Relaxed surfaces of In8Al (I4/mmm)

Miller indices refer to the conventional cell with roughly a = 10.3 Å, c = 4.5 Å. A slab's termination, or an adsorbate's site, needn't be the most stable one. Unless it was free, the lattice is the bulk crystal's, which may come from another functional.

A (301) slab (3 Al and 24 In atoms), relaxed in RPBE:
27
Lattice="10.0771 0 0 4.7265 8.8999 0 0 0 19.9707" pbc="T T F"
In 12.93 7.774 6.997
In 6.494 2.005 7.144
In 4.817 4.795 7.144
In 8.32 5.002 7.055
In 11.664 4.538 7.232
In 9.479 8.173 7.232
In 9.917 1.767 7.354
In 6.212 7.93 7.354
Al 3.113 1.872 7.765
In 6.908 0.075 9.827
In 3.307 6.065 9.827
In 10.003 6.014 9.88
Al 0 0 9.985
In 8.25 3.04 9.985
In 6.554 5.86 9.985
In 11.497 2.834 10.144
In 4.801 2.886 10.09
In 7.896 8.824 10.144
Al 11.69 7.028 12.206
In 8.591 0.97 12.617
In 4.886 7.133 12.617
In 5.325 0.727 12.739
In 3.139 4.362 12.739
In 9.987 4.105 12.827
In 8.31 6.894 12.827
In 6.484 3.898 12.916
In 1.874 1.126 12.974

A (301) slab with CO added as an adsorbate (3 Al, 1 C, 24 In and 1 O atoms), relaxed in RPBE with the first 18 atoms held:
29
Lattice="10.0771 0 0 4.7265 8.8999 0 0 0 19.9707" pbc="T T F"
In 12.93 7.774 5.747
In 8.32 5.002 5.805
In 6.494 2.005 5.894
In 4.817 4.795 5.894
In 11.664 4.538 5.982
In 9.479 8.173 5.982
In 9.917 1.767 6.104
In 6.212 7.93 6.104
Al 3.113 1.872 6.515
In 6.908 0.075 8.577
In 10.003 6.014 8.63
In 3.307 6.065 8.577
Al 0 0 8.735
In 8.25 3.04 8.735
In 6.554 5.86 8.735
In 4.801 2.886 8.84
In 11.497 2.834 8.894
In 7.896 8.824 8.894
Al 11.602 6.969 11.22
In 8.505 0.913 11.436
In 4.801 7.081 11.443
In 5.231 0.786 11.503
In 3.169 4.246 11.497
In 9.985 4.068 11.562
In 8.278 6.889 11.566
In 6.54 3.916 11.679
In 1.838 1.098 11.78
C 11.575 6.94 13.27
O 11.587 6.94 14.431

A (301) slab with CO2H added as an adsorbate (3 Al, 1 C, 1 H, 24 In and 2 O atoms), relaxed in RPBE with the first 18 atoms held:
31
Lattice="10.0771 0 0 4.7265 8.8999 0 0 0 19.9707" pbc="T T F"
In 12.93 7.774 5.747
In 8.32 5.002 5.805
In 6.494 2.005 5.894
In 4.817 4.795 5.894
In 11.664 4.538 5.982
In 9.479 8.173 5.982
In 9.917 1.767 6.104
In 6.212 7.93 6.104
Al 3.113 1.872 6.515
In 6.908 0.075 8.577
In 10.003 6.014 8.63
In 3.307 6.065 8.577
Al 0 0 8.735
In 8.25 3.04 8.735
In 6.554 5.86 8.735
In 4.801 2.886 8.84
In 11.497 2.834 8.894
In 7.896 8.824 8.894
In 5.154 0.922 11.436
In 8.467 0.951 11.443
Al 11.38 7.076 11.355
In 4.854 7.165 11.388
In 9.942 4.067 11.518
In 8.216 6.977 11.565
In 6.547 3.977 11.692
In 3.195 4.346 11.653
In 1.816 1.197 11.783
C 11.738 6.693 13.416
O 12.416 5.743 13.818
H 10.699 8.213 13.922
O 11.206 7.512 14.381

A (301) slab with CO2H added as an adsorbate (3 Al, 1 C, 1 H, 24 In and 2 O atoms), relaxed in RPBE with the first 18 atoms held:
31
Lattice="10.0771 0 0 4.7265 8.8999 0 0 0 19.9707" pbc="T T F"
In 12.93 7.774 5.747
In 8.32 5.002 5.805
In 6.494 2.005 5.894
In 4.817 4.795 5.894
In 11.664 4.538 5.982
In 9.479 8.173 5.982
In 9.917 1.767 6.104
In 6.212 7.93 6.104
Al 3.113 1.872 6.515
In 6.908 0.075 8.577
In 10.003 6.014 8.63
In 3.307 6.065 8.577
Al 0 0 8.735
In 8.25 3.04 8.735
In 6.554 5.86 8.735
In 4.801 2.886 8.84
In 11.497 2.834 8.894
In 7.896 8.824 8.894
Al 4.182 7.467 11.059
In 8.446 1.218 11.422
In 8.26 6.844 11.439
In 5.163 1.009 11.484
In 6.692 3.952 11.546
In 11.441 7.078 11.525
In 10.152 4.009 11.64
In 3.42 4.304 11.592
In 1.958 1.256 11.728
O 5.192 7.307 12.6
C 6.338 7.854 12.874
O 6.57 7.79 14.227
H 7.442 8.197 14.384

A (301) slab (3 Al and 24 In atoms), relaxed in RPBE with the first 18 atoms held:
27
Lattice="10.0771 0 0 4.7265 8.8999 0 0 0 19.9707" pbc="T T F"
In 12.93 7.774 5.747
In 8.32 5.002 5.805
In 6.494 2.005 5.894
In 4.817 4.795 5.894
In 11.664 4.538 5.982
In 9.479 8.173 5.982
In 9.917 1.767 6.104
In 6.212 7.93 6.104
Al 3.113 1.872 6.515
In 6.908 0.075 8.577
In 10.003 6.014 8.63
In 3.307 6.065 8.577
Al 0 0 8.735
In 8.25 3.04 8.735
In 6.554 5.86 8.735
In 4.801 2.886 8.84
In 11.497 2.834 8.894
In 7.896 8.824 8.894
Al 11.657 7.018 11.021
In 8.646 0.997 11.447
In 4.945 7.196 11.444
In 5.399 0.808 11.526
In 3.249 4.424 11.538
In 6.614 3.988 11.634
In 10.076 4.142 11.558
In 8.381 6.955 11.559
In 2.008 1.223 11.776

A (301) slab with H added as an adsorbate (3 Al, 1 H and 24 In atoms), relaxed in RPBE with the first 18 atoms held:
28
Lattice="10.0771 0 0 4.7265 8.8999 0 0 0 19.9707" pbc="T T F"
In 12.93 7.774 5.747
In 8.32 5.002 5.805
In 6.494 2.005 5.894
In 4.817 4.795 5.894
In 11.664 4.538 5.982
In 9.479 8.173 5.982
In 9.917 1.767 6.104
In 6.212 7.93 6.104
Al 3.113 1.872 6.515
In 6.908 0.075 8.577
In 10.003 6.014 8.63
In 3.307 6.065 8.577
Al 0 0 8.735
In 8.25 3.04 8.735
In 6.554 5.86 8.735
In 4.801 2.886 8.84
In 11.497 2.834 8.894
In 7.896 8.824 8.894
Al 11.742 6.031 11.049
In 8.492 0.786 11.44
In 5.235 0.9 11.492
In 4.931 6.829 11.459
In 8.41 6.881 11.543
In 10.002 3.747 11.632
In 6.704 3.958 11.594
In 1.748 0.859 11.749
In 3.392 3.715 11.669
H 11.786 7.322 12.059

A (301) slab with N added as an adsorbate (3 Al, 24 In and 1 N atoms), relaxed in RPBE with the first 18 atoms held:
28
Lattice="10.0771 0 0 4.7265 8.8999 0 0 0 19.9707" pbc="T T F"
In 12.93 7.774 5.747
In 8.32 5.002 5.805
In 6.494 2.005 5.894
In 4.817 4.795 5.894
In 11.664 4.538 5.982
In 9.479 8.173 5.982
In 9.917 1.767 6.104
In 6.212 7.93 6.104
Al 3.113 1.872 6.515
In 6.908 0.075 8.577
In 10.003 6.014 8.63
In 3.307 6.065 8.577
Al 0 0 8.735
In 8.25 3.04 8.735
In 6.554 5.86 8.735
In 4.801 2.886 8.84
In 11.497 2.834 8.894
In 7.896 8.824 8.894
N 10.232 6.151 10.875
Al 11.817 7.104 10.925
In 8.414 0.945 11.454
In 4.781 6.988 11.454
In 5.149 1.1 11.567
In 3.387 4.032 11.567
In 10.142 4 11.643
In 6.742 4.053 11.629
In 8.29 7.081 11.643
In 1.737 1.044 11.776
